Relaxed point defects in InBTi3 (Pm-3m)

Each is one defect in a periodic cell, named by the atoms that it adds and removes. Nearby atoms may have rearranged, and its site needn't be the most stable one. Unless it was free, the lattice is the bulk crystal's, which may come from another functional.

One interstitial O atom (B10In10OTi30), relaxed in r2SCAN with the lattice free:
51
Lattice="-0.0002 8.6856 0.0002 8.6357 -4.3431 -4.3116 -4.3276 4.3428 -8.6422" pbc="T T T"
Ti 4.319 2.17 -10.939
Ti 0.001 2.17 -10.785
B 2.162 2.17 -10.808
Ti 2.135 4.348 -10.79
B 2.161 6.512 -10.816
Ti 2.134 8.677 -10.79
Ti 4.316 6.512 -10.703
Ti 2.12 2.169 -8.65
Ti -2.289 6.513 -8.658
Ti 2.188 6.512 -8.652
Ti -2.055 10.855 -8.653
In 4.314 0.045 -8.65
In 4.314 4.294 -8.649
In -0.003 4.388 -8.645
Ti 6.457 6.512 -8.641
In -0.003 8.636 -8.645
B 6.483 -2.174 -6.483
Ti 2.163 -0.001 -6.491
Ti 6.467 0.005 -6.512
Ti 0.003 2.17 -6.523
B 2.163 2.17 -6.491
Ti 4.323 2.169 -6.459
B 6.489 2.169 -6.487
Ti -2.141 4.334 -6.471
Ti 2.163 4.34 -6.491
Ti 6.468 4.333 -6.511
B -2.156 6.513 -6.499
Ti 0 6.512 -6.459
B 2.163 6.512 -6.491
Ti 4.326 6.512 -6.524
Ti -2.141 8.692 -6.471
B -2.163 10.855 -6.495
Ti 6.615 -2.173 -4.325
In 4.329 -0.049 -4.337
Ti 2.206 2.17 -4.332
Ti 6.382 2.169 -4.329
In 0.012 4.294 -4.332
In 4.329 4.388 -4.337
Ti -2.131 6.513 -4.341
Ti 2.138 6.512 -4.33
In 0.012 8.731 -4.333
Ti 0.01 6.512 -2.279
Ti 2.192 -0.009 -2.192
B 2.165 2.17 -2.174
Ti 4.325 2.17 -2.197
Ti 2.192 4.348 -2.192
B 2.166 6.512 -2.166
Ti 0.007 2.169 -2.043
O 0.009 2.17 -0.014
In 0.009 4.67 -0.014
In 0.009 8.355 -0.014
